Relaxed structures from a DFT study of these cases:
- N on Si's site with added H near the interface of Al2O3 on Si(001)
- N on Si's site near the interface of Al2O3 on Si(001)

They can include metastable forms and reference structures, such as a clean host or a free molecule. Learned potentials proposed many of the starting structures, and made any amorphous part.

A periodic cell (Al54H5NO93Si103), relaxed in r2SCAN:
256
Lattice="10.8885 0 0 0 10.8885 0 0.0498 0.3116 31.9149" pbc="T T T"
O 4.086 7.09 0.092
Si 0.278 5.291 0.511
Si 5.151 5.914 0.529
Si 6.042 10.43 0.497
Si 8.394 2.566 0.559
Si 7.78 8.767 0.631
Si 10.73 0.419 0.697
Si 2.608 3.202 0.671
Si 3.087 8.247 0.701
Si 1.429 6.956 1.801
Si 6.857 6.97 1.827
Si 6.907 1.328 1.861
Si 1.481 1.554 1.936
Si 9.616 4.155 1.867
Si 9.537 9.682 1.894
Si 4.148 4.34 1.979
Si 4.351 9.674 1.994
Si 2.893 0.166 3.227
Si 5.562 2.846 3.16
Si 8.264 5.594 3.155
Si 0.091 8.311 3.18
Si 0.065 2.854 3.317
Si 2.76 5.662 3.313
Si 8.266 0.13 3.36
Si 5.598 8.269 3.365
Si 6.917 4.226 4.544
Si 4.208 1.541 4.604
Si 1.439 4.246 4.645
Si 9.616 6.955 4.567
Si 1.478 9.681 4.552
Si 9.634 1.498 4.688
Si 4.169 6.962 4.675
Si 6.941 9.634 4.712
Si 0.147 0.133 5.983
Si 5.561 0.169 5.985
Si 2.83 2.881 5.979
Si 8.258 2.895 5.974
Si 0.081 5.613 5.976
Si 5.561 5.573 5.961
Si 8.31 8.28 6.029
Si 2.822 8.353 5.981
Si 4.201 4.234 7.332
Si 9.625 4.236 7.343
Si 1.466 6.976 7.327
Si 4.202 9.696 7.343
Si 1.498 1.501 7.367
Si 6.911 1.54 7.359
Si 6.922 6.916 7.37
Si 9.668 9.682 7.35
Si 2.889 0.159 8.736
Si 8.296 0.175 8.697
Si 0.094 2.863 8.704
Si 5.546 2.902 8.724
Si 2.85 5.612 8.673
Si 8.279 5.552 8.742
Si 0.134 8.335 8.699
Si 5.573 8.336 8.704
Si 1.488 4.236 10.018
Si 9.641 6.979 10.023
Si 4.253 1.526 10.119
Si 9.632 1.51 10.118
Si 6.914 4.199 10.14
Si 4.221 6.953 10.057
Si 1.499 9.689 10.058
Si 6.952 9.705 10.072
Si 0.133 5.628 11.338
Si 2.817 2.872 11.41
Si 2.851 8.311 11.399
Si 8.359 8.377 11.401
Si 0.101 10.983 11.426
Si 5.687 0.223 11.508
Si 5.613 5.654 11.466
Si 8.215 2.792 11.559
Si 4.221 4.225 12.717
Si 9.576 4.348 12.657
Si 1.463 6.958 12.745
Si 4.222 9.741 12.674
Si 1.4 1.536 12.764
Si 6.973 7.108 12.809
Si 9.545 9.792 12.832
Si 6.941 1.469 13.197
Si 2.85 0.149 14.042
Si 10.743 2.893 14.003
Si 2.87 5.568 14.008
Si 0.048 8.347 14.018
Si 8.343 5.709 14.138
Si 5.658 8.613 14.115
Si 5.461 2.961 14.289
N 7.718 0.714 14.68
Si 4.212 7.103 15.235
Si 1.361 4.213 15.287
Si 1.422 9.701 15.326
Si 9.195 1.532 15.358
Si 6.914 4.434 15.508
Si 3.989 1.529 15.594
Si 9.678 7.083 15.572
Si 7.01 10.166 15.561
Si 0.237 0.568 16.292
Si 1.951 2.289 16.496
Si 5.845 6.201 16.606
Si 2.677 8.198 16.58
Si 0.511 5.874 16.669
Si 8.168 8.437 16.846
Si 8.043 2.925 16.927
O 6.894 7.402 17.044
Si 5.552 0.569 17.115
O 1.637 7.008 17.12
O 6.595 1.973 17.484
H 10.861 0.322 17.753
H 5.255 5.655 17.843
O 3.558 8.785 17.801
O 0.368 5.102 18.125
O 1.951 2.362 18.175
O 8.695 8.928 18.286
H 6.317 2.385 18.352
O 8.543 3.349 18.398
O 5.237 0.425 18.804
Al 1.453 0.868 19.21
Al 0.798 3.642 19.19
O 1.429 10.044 19.238
Al 3.696 8.187 19.405
O 5.365 7.534 19.588
O 0.194 2.032 19.722
O 2.24 4.603 19.709
Al 1.053 6.069 19.668
O 8.557 0.575 19.845
O 5.147 4.719 19.803
O 7.845 5.526 19.844
Al 8.628 9.51 19.937
Al 6.787 0.712 19.996
Al 7.863 3.718 20.035
Al 6.159 6.045 20.037
O 10.649 7.266 20.037
O 2.199 7.444 19.963
O 6.583 2.465 20.141
Al 0.823 8.788 20.318
O 6.879 9.849 20.305
Al 4.221 11.026 20.327
O 2.736 1.05 20.491
O 10.78 4.805 20.455
Al 3.706 4.398 20.601
Al 9.761 1.488 20.726
Al 9.195 6.43 20.686
O 4.177 9.343 20.685
O 10.159 9.668 20.818
Al 5.888 8.568 21.016
O 8.207 7.949 21.09
O 9.071 3.064 21.233
O 5.467 0.708 21.526
O 4.025 2.964 21.624
O 6.055 6.64 21.769
Al 2.547 2.001 21.985
Al 5.805 2.573 21.993
O 3.364 5.486 22.036
O 10.594 0.899 22.131
O 6.88 4.054 22.089
O 1.376 9.212 22.107
O 1.372 3.323 22.171
Al 10.481 4.325 22.155
O 9.042 5.579 22.285
Al 10.641 9.993 22.531
O 6.112 9.13 22.731
O 7.335 1.637 22.815
Al 4.631 6.426 22.768
Al 8.271 8.349 22.837
Al 6.672 10.878 22.889
Al 8.282 3.111 22.998
Al 2.125 4.687 23.005
O 0.675 5.629 23.044
Al 7.227 5.54 23.117
O 10.025 8.292 23.223
O 8.313 10.135 23.245
O 3.946 7.901 23.302
O 2.051 1.064 23.369
Al 2.412 8.736 23.404
O 10.033 3.102 23.532
Al 0.255 1.668 23.712
O 5.267 2.698 23.918
O 7.627 7.132 23.946
O 5.462 5.531 23.996
Al 10.899 6.973 23.996
Al 4.958 9.169 24.248
O 10.685 10.783 24.3
O 2.933 4.03 24.394
O 7.909 4.303 24.355
O 5.702 10.849 24.428
O 1.466 7.835 24.606
O 3.213 9.851 24.569
Al 4.702 4.159 24.685
Al 9.065 10.414 24.85
Al 2.181 0.44 25.101
Al 5.073 1.425 25.081
O 0.992 1.986 25.435
O 10.231 6.123 25.378
Al 8.849 5.026 25.618
Al 7.356 7.649 25.638
O 5.681 8.305 25.648
O 3.45 1.578 25.717
O 8.521 8.996 25.729
Al 2.279 3.145 25.899
O 8.509 0.586 26.155
Al 1.952 8.372 26.26
O 7.695 6.08 26.445
O 1.473 10.168 26.427
O 4.444 4.303 26.465
O 1.834 4.916 26.497
O 5.871 2.008 26.554
O 9.857 4.192 26.832
O 3.445 7.416 26.773
Al 0.265 5.692 26.934
Al 3.366 5.673 27.081
Al 7.342 1.35 27.184
O 0.76 7.471 27.21
Al 5.171 8.094 27.434
Al 8.203 9.711 27.392
Al 4.704 2.838 27.678
O 7.214 8.258 27.709
Al 0.416 10.834 27.73
O 2.703 2.892 27.772
O 9.931 9.696 27.941
Al 9.669 2.942 28.017
O 7.954 2.617 28.19
O 5.622 6.503 28.246
Al 7.594 6.555 28.179
O 7.036 10.862 28.214
O 10.6 1.476 28.35
O 4.665 9.408 28.393
O 9.415 6.855 28.543
Al 10.612 8.105 28.508
O 0.518 5.183 28.69
O 4.416 1.327 28.763
O 3.3 5.256 28.866
O 1.796 10.907 28.919
Al 2.688 1.514 28.964
O 5.585 3.751 28.95
Al 1.898 4.167 28.996
Al 5.442 10.732 29.138
O 7.948 5.185 29.29
Al 4.992 5.375 29.428
Al 7.264 3.604 29.547
Al 9.802 5.375 29.633
O 9.911 3.484 29.695
O 1.635 2.636 29.939
O 0.564 8.56 29.887
Al 10.831 2.026 30.207
Al 1.413 9.912 30.379
O 5.729 10.926 30.841
O 0.404 0.387 31.038
O 5.556 5.536 31.026
O 7.555 3.135 31.162
O 10.317 6.002 31.158
H 8.252 8.716 31.156
H 3.484 2.911 31.498
O 2.667 9.591 31.465
O 9.808 1.957 31.884
O 1.556 4.572 31.892

A periodic cell (Al54H5NO93Si103, charge +1, net moment 1 μB), relaxed in HSE06:
256
Lattice="10.8885 0 0 0 10.8885 0 0.0498 0.3116 31.9149" pbc="T T T"
O 1.455 4.251 0.086
O 4.038 7.107 0.138
Si 0.24 5.301 0.54
Si 5.112 5.936 0.536
Si 6.018 10.438 0.509
Si 8.385 2.59 0.556
Si 10.709 0.466 0.689
Si 2.57 3.201 0.723
Si 3.04 8.263 0.732
Si 7.753 8.786 0.676
Si 1.388 6.971 1.827
Si 6.886 1.35 1.854
Si 9.57 4.181 1.89
Si 6.81 6.991 1.853
Si 9.51 9.729 1.909
Si 1.44 1.568 1.983
Si 4.124 4.357 1.996
Si 4.318 9.693 2.007
Si 2.862 0.178 3.245
Si 5.542 2.859 3.16
Si 8.218 5.615 3.172
Si 0.053 8.342 3.187
Si 0.022 2.883 3.337
Si 2.729 5.681 3.326
Si 8.23 0.169 3.374
Si 5.555 8.292 3.383
Si 4.182 1.561 4.604
Si 6.88 4.24 4.555
Si 9.574 6.986 4.567
Si 1.442 9.699 4.562
Si 9.594 1.537 4.71
Si 1.403 4.271 4.656
Si 4.125 6.983 4.69
Si 6.899 9.666 4.716
Si 0.113 0.161 5.979
Si 5.514 0.187 5.998
Si 2.804 2.903 5.969
Si 8.224 2.935 6
Si 5.521 5.584 5.958
Si 0.045 5.652 5.974
Si 8.267 8.31 6.021
Si 2.771 8.369 5.994
Si 1.472 1.529 7.349
Si 4.162 4.251 7.331
Si 6.874 6.944 7.347
Si 1.421 6.998 7.348
Si 9.637 9.702 7.335
Si 6.881 1.552 7.353
Si 9.59 4.305 7.359
Si 4.14 9.712 7.356
Si 2.82 0.176 8.748
Si 8.268 0.177 8.679
Si 0.089 2.917 8.665
Si 5.517 2.912 8.702
Si 2.811 5.625 8.677
Si 5.503 8.32 8.688
Si 0.082 8.37 8.71
Si 8.243 5.648 8.755
Si 9.622 1.561 10.034
Si 1.452 4.27 10.031
Si 6.899 9.682 10.013
Si 4.218 1.535 10.085
Si 6.867 4.263 10.077
Si 4.156 6.96 10.081
Si 9.6 7.072 10.093
Si 1.431 9.7 10.094
Si 0.086 0.229 11.428
Si 5.64 0.17 11.417
Si 2.816 2.888 11.378
Si 8.256 2.906 11.405
Si 0.093 5.677 11.35
Si 2.784 8.32 11.43
Si 5.564 5.641 11.463
Si 8.221 8.427 11.495
Si 4.236 4.161 12.722
Si 9.579 4.362 12.664
Si 4.213 9.709 12.678
Si 7.093 1.434 12.849
Si 1.464 1.566 12.777
Si 1.374 6.991 12.798
Si 9.505 9.936 12.846
Si 6.928 7.002 12.877
N 8.449 0.414 13.849
Si 10.843 2.955 13.966
Si 2.811 5.494 14.018
Si 2.857 10.997 14.043
Si 5.484 8.393 14.116
Si 5.549 2.757 14.18
Si 8.29 5.577 14.218
Si 10.804 8.38 14.176
H 7.859 10.706 14.462
Si 9.404 1.53 15.188
Si 1.379 4.188 15.35
Si 4.138 6.927 15.294
Si 1.456 9.67 15.356
Si 6.849 4.17 15.513
Si 4.069 1.458 15.561
Si 9.55 6.98 15.679
Si 6.443 9.455 15.994
Si 0.346 0.574 16.287
Si 2.067 2.263 16.524
Si 2.662 8.123 16.624
Si 0.475 5.82 16.744
Si 5.662 5.798 16.659
Si 7.882 2.614 16.969
O 1.537 7.02 17.121
Si 7.894 7.978 17.114
Si 5.479 0.398 17.157
O 6.854 6.71 17.38
O 6.906 1.298 17.48
H 10.789 0.339 17.688
H 4.834 5.18 17.71
O 3.567 8.7 17.812
O 2.108 2.296 18.179
O 0.405 5.038 18.175
O 8.327 3.224 18.374
O 8.503 8.653 18.428
O 5.126 0.393 18.784
Al 0.979 3.614 19.245
O 1.405 10.031 19.226
Al 1.577 0.839 19.294
Al 6.991 0.834 19.434
Al 3.73 8.216 19.462
O 8.749 0.549 19.608
O 2.429 4.622 19.616
O 5.424 7.576 19.601
O 0.299 2.023 19.667
O 5.328 4.707 19.787
Al 1.125 6.03 19.753
O 7.913 5.536 19.852
Al 8.621 9.569 19.949
Al 6.247 6.101 20.039
O 2.22 7.455 19.973
Al 7.698 3.707 20.103
O 10.669 7.193 20.086
O 6.584 2.292 20.275
Al 0.829 8.772 20.338
O 6.881 10.094 20.282
O 2.842 1.022 20.524
O 0.173 4.679 20.532
Al 4.384 11.062 20.454
Al 9.812 1.528 20.633
Al 3.856 4.405 20.58
Al 9.125 6.557 20.71
O 4.257 9.359 20.702
O 10.147 9.601 20.814
Al 6.006 8.662 20.981
O 9.068 3.066 21.145
O 8.082 8.049 21.092
O 4.111 3.002 21.618
O 6.104 6.594 21.778
O 5.248 0.707 21.896
O 10.622 0.89 22.038
Al 2.743 1.932 22.047
Al 5.846 2.483 22.048
O 6.926 4.029 22.04
O 3.404 5.484 22.004
O 1.372 9.189 22.099
Al 10.477 4.381 22.159
O 9.086 5.628 22.239
O 1.486 3.171 22.319
Al 10.631 9.999 22.521
O 6.207 9.115 22.732
Al 4.659 6.44 22.755
O 7.365 1.644 22.883
Al 8.208 8.408 22.888
Al 6.665 10.908 22.906
Al 8.318 3.099 22.956
Al 2.178 4.647 22.988
O 0.723 5.601 23.042
Al 7.228 5.539 23.099
O 9.997 8.281 23.188
O 8.345 10.185 23.237
O 2.134 0.927 23.333
O 3.981 7.932 23.265
O 10.061 3.118 23.442
Al 2.429 8.746 23.397
Al 0.378 1.732 23.556
O 5.297 2.707 23.956
O 5.489 5.534 23.978
Al 10.908 6.974 23.954
O 7.65 7.118 23.955
O 10.718 10.815 24.244
O 7.958 4.319 24.306
Al 4.979 9.162 24.269
O 2.987 4.103 24.429
O 5.742 10.809 24.492
O 1.47 7.831 24.574
Al 4.754 4.174 24.704
O 3.213 9.775 24.659
Al 9.107 10.457 24.833
Al 2.173 0.43 25.083
Al 5.095 1.406 25.087
O 1.042 2.024 25.322
O 10.269 6.121 25.353
Al 8.875 5.041 25.588
Al 7.391 7.657 25.645
O 5.704 8.275 25.643
O 3.462 1.559 25.681
O 8.546 9.02 25.688
Al 2.33 3.126 25.857
O 8.533 0.573 26.186
Al 1.988 8.406 26.21
O 7.733 6.081 26.44
O 1.462 10.196 26.429
O 4.504 4.325 26.479
O 5.883 1.998 26.567
O 1.861 4.877 26.584
O 9.872 4.205 26.811
O 3.467 7.423 26.758
Al 0.281 5.717 26.918
Al 3.413 5.687 27.064
Al 7.356 1.35 27.193
O 0.791 7.494 27.182
Al 5.197 8.101 27.423
Al 8.23 9.739 27.35
O 2.766 2.864 27.724
Al 4.744 2.852 27.687
O 7.253 8.27 27.663
Al 0.426 10.849 27.735
O 9.947 9.713 27.928
Al 9.678 2.966 28
O 7.97 2.628 28.185
Al 7.625 6.573 28.165
O 7.062 10.866 28.228
O 10.629 1.509 28.332
O 5.662 6.526 28.255
O 4.703 9.407 28.398
O 9.436 6.883 28.545
Al 10.639 8.126 28.478
O 0.515 5.212 28.68
O 4.448 1.34 28.79
Al 1.918 4.185 28.818
O 3.334 5.261 28.837
O 1.806 10.941 28.934
Al 2.72 1.535 28.952
O 5.618 3.767 28.964
Al 5.469 10.736 29.137
O 7.972 5.211 29.29
Al 5.015 5.39 29.418
Al 7.303 3.625 29.538
Al 9.822 5.402 29.623
O 9.91 3.501 29.685
O 1.664 2.702 29.875
O 0.561 8.605 29.869
Al 10.876 2.075 30.168
Al 1.405 9.948 30.379
O 5.726 10.911 30.857
O 0.413 0.448 31.045
O 5.52 5.575 31.038
O 7.55 3.173 31.17
O 10.308 6.002 31.174
H 8.24 8.72 31.215
O 2.606 9.614 31.521
H 3.416 2.882 31.553
O 9.805 2.005 31.901

A periodic cell (Al54H5NO93Si103, charge +1, net moment 1 μB), relaxed in HSE06:
256
Lattice="10.8885 0 0 0 10.8885 0 0.0498 0.3116 31.9149" pbc="T T T"
O 1.448 4.221 0.09
O 4.034 7.078 0.139
Si 0.238 5.275 0.548
Si 5.112 5.909 0.538
Si 6.017 10.409 0.509
Si 8.379 2.567 0.558
Si 10.707 0.443 0.684
Si 2.565 3.168 0.723
Si 3.038 8.234 0.736
Si 7.75 8.748 0.665
Si 1.392 6.936 1.833
Si 6.887 1.315 1.858
Si 9.57 4.147 1.897
Si 6.813 6.957 1.853
Si 9.516 9.685 1.891
Si 1.438 1.534 1.984
Si 4.125 4.321 1.99
Si 4.321 9.66 2.01
Si 2.859 0.14 3.248
Si 5.536 2.822 3.164
Si 8.215 5.577 3.178
Si 0.051 8.302 3.188
Si 0.02 2.842 3.341
Si 2.731 5.638 3.326
Si 8.237 0.116 3.36
Si 5.558 8.253 3.382
Si 4.178 1.52 4.61
Si 6.877 4.198 4.559
Si 9.578 6.94 4.572
Si 1.443 9.655 4.564
Si 9.595 1.477 4.701
Si 1.408 4.224 4.656
Si 4.132 6.938 4.686
Si 6.911 9.617 4.714
Si 0.112 0.109 5.985
Si 5.528 0.143 5.987
Si 2.797 2.856 5.983
Si 8.217 2.865 5.984
Si 5.52 5.544 5.967
Si 0.046 5.593 5.975
Si 2.78 8.321 5.988
Si 8.271 8.256 6.031
Si 4.163 4.205 7.339
Si 9.596 4.207 7.335
Si 1.431 6.943 7.334
Si 4.167 9.661 7.338
Si 9.634 9.653 7.345
Si 1.465 1.473 7.365
Si 6.875 1.505 7.364
Si 6.884 6.887 7.366
Si 2.857 0.128 8.726
Si 8.265 0.134 8.693
Si 0.065 2.838 8.697
Si 5.51 2.866 8.72
Si 8.239 5.512 8.726
Si 2.809 5.575 8.681
Si 0.092 8.306 8.694
Si 5.526 8.295 8.699
Si 1.448 4.202 10.028
Si 9.619 6.921 10.002
Si 1.478 9.64 10.042
Si 4.211 1.495 10.107
Si 9.59 1.488 10.098
Si 6.877 4.165 10.126
Si 4.182 6.913 10.06
Si 6.905 9.669 10.055
Si 0.129 0.132 11.389
Si 2.784 2.833 11.405
Si 0.088 5.588 11.351
Si 8.24 8.246 11.361
Si 2.811 8.266 11.401
Si 5.631 0.171 11.483
Si 8.205 2.785 11.539
Si 5.571 5.598 11.459
Si 9.768 9.47 12.59
Si 4.203 4.159 12.712
Si 9.549 4.311 12.691
Si 1.456 6.88 12.748
Si 4.19 9.685 12.664
Si 1.41 1.508 12.803
Si 6.933 6.984 12.85
Si 6.888 1.468 13.114
Si 10.76 2.882 14.015
Si 2.856 5.494 14.025
H 8.471 10.757 13.964
Si 0.082 8.222 14.119
Si 5.606 8.514 14.075
Si 2.853 10.985 14.051
Si 8.294 5.599 14.221
Si 5.433 2.908 14.294
N 7.862 0.511 14.521
Si 4.156 7.061 15.23
Si 1.349 4.184 15.332
Si 1.411 9.694 15.346
Si 9.244 1.609 15.428
Si 3.981 1.501 15.585
Si 6.816 4.33 15.594
Si 9.624 6.997 15.639
Si 6.857 9.998 15.592
Si 0.237 0.55 16.339
Si 1.971 2.26 16.532
Si 5.739 6.133 16.634
Si 2.655 8.177 16.604
Si 0.498 5.832 16.741
Si 8.094 8.35 16.895
O 6.84 7.297 17.036
Si 5.525 0.547 17.105
Si 7.882 2.806 17.058
O 1.594 7.008 17.096
O 6.876 1.499 17.523
H 10.818 0.242 17.76
O 3.574 8.732 17.791
H 5.097 5.636 17.862
O 2.071 2.321 18.181
O 0.409 5.071 18.182
O 8.586 8.914 18.307
O 8.338 3.366 18.471
O 5.163 0.393 18.727
O 1.423 10.058 19.241
Al 1.568 0.869 19.306
Al 0.977 3.644 19.252
Al 6.988 0.903 19.434
Al 3.728 8.25 19.443
O 8.745 0.642 19.615
O 2.427 4.647 19.619
O 5.432 7.611 19.591
O 0.299 2.059 19.697
O 5.316 4.724 19.814
O 7.873 5.617 19.844
Al 1.119 6.061 19.754
Al 8.636 9.664 19.917
O 2.218 7.485 19.966
Al 6.206 6.134 20.074
O 10.657 7.23 20.075
Al 7.661 3.781 20.158
O 6.565 2.339 20.297
Al 0.826 8.803 20.34
O 6.889 10.158 20.271
Al 4.401 0.208 20.42
O 2.862 1.062 20.505
O 0.183 4.709 20.546
Al 3.839 4.428 20.597
Al 9.802 1.599 20.657
Al 9.099 6.622 20.698
O 4.268 9.398 20.675
O 10.146 9.651 20.807
Al 6.021 8.715 20.955
O 8.065 8.114 21.056
O 9.059 3.135 21.178
O 4.103 3.033 21.64
O 6.086 6.628 21.797
O 5.239 0.737 21.887
O 6.914 4.07 22.047
O 3.379 5.51 22.018
O 10.599 0.932 22.055
Al 2.758 1.935 22.054
Al 5.833 2.513 22.059
O 1.361 9.216 22.099
Al 10.429 4.433 22.154
O 9.059 5.688 22.224
O 1.486 3.159 22.35
Al 10.622 10.036 22.523
O 6.211 9.148 22.716
Al 4.636 6.471 22.765
O 7.353 1.679 22.889
Al 8.189 8.45 22.875
Al 6.658 10.939 22.904
Al 8.307 3.13 22.981
Al 2.151 4.66 22.996
O 0.699 5.62 23.045
Al 7.21 5.582 23.107
O 9.98 8.307 23.173
O 8.34 10.222 23.245
O 2.139 0.921 23.328
O 3.971 7.974 23.257
Al 2.414 8.778 23.402
Al 0.393 1.792 23.54
O 10.052 3.167 23.455
O 5.289 2.734 23.964
O 5.472 5.567 23.987
Al 10.89 7.002 23.953
O 7.638 7.159 23.952
O 10.727 10.828 24.248
O 7.944 4.359 24.309
Al 4.968 9.187 24.272
O 2.976 4.131 24.435
O 5.724 10.835 24.482
O 1.455 7.852 24.57
Al 4.741 4.201 24.709
O 3.197 9.783 24.686
Al 9.115 10.48 24.839
Al 2.148 0.447 25.084
Al 5.08 1.428 25.09
O 1.038 2.053 25.308
O 10.26 6.145 25.356
Al 8.87 5.062 25.595
Al 7.388 7.685 25.649
O 5.699 8.301 25.643
O 3.448 1.576 25.681
O 8.548 9.043 25.694
Al 2.326 3.146 25.86
O 8.533 0.595 26.189
Al 1.987 8.429 26.205
O 7.726 6.103 26.44
O 1.447 10.217 26.437
O 4.494 4.34 26.483
O 5.874 2.01 26.57
O 1.853 4.891 26.59
O 9.865 4.22 26.815
O 3.463 7.436 26.755
Al 0.276 5.735 26.922
Al 3.403 5.703 27.069
Al 7.351 1.365 27.196
O 0.79 7.511 27.181
Al 5.19 8.114 27.421
Al 8.227 9.755 27.356
O 2.761 2.876 27.727
Al 4.737 2.864 27.691
O 7.249 8.285 27.664
Al 0.42 10.856 27.751
O 9.939 9.724 27.941
Al 9.674 2.978 28.004
O 7.965 2.642 28.188
Al 7.62 6.586 28.168
O 7.056 10.88 28.23
O 10.625 1.52 28.336
O 5.657 6.541 28.259
O 4.694 9.42 28.396
O 9.434 6.891 28.547
Al 10.636 8.135 28.479
O 0.509 5.224 28.684
O 4.444 1.352 28.795
Al 1.911 4.195 28.823
O 3.328 5.272 28.842
O 1.809 10.946 28.94
Al 2.716 1.545 28.956
O 5.615 3.777 28.963
Al 5.463 10.745 29.139
O 7.968 5.222 29.293
Al 5.011 5.399 29.417
Al 7.297 3.635 29.546
Al 9.818 5.409 29.63
O 9.907 3.508 29.69
O 1.657 2.709 29.875
O 0.564 8.606 29.868
Al 10.871 2.078 30.173
Al 1.414 9.944 30.381
O 5.721 10.898 30.86
O 0.419 0.444 31.041
O 5.526 5.56 31.036
O 7.547 3.166 31.173
O 10.307 5.993 31.186
H 8.225 8.678 31.202
O 2.603 9.591 31.53
H 3.406 2.845 31.551
O 9.798 1.983 31.898
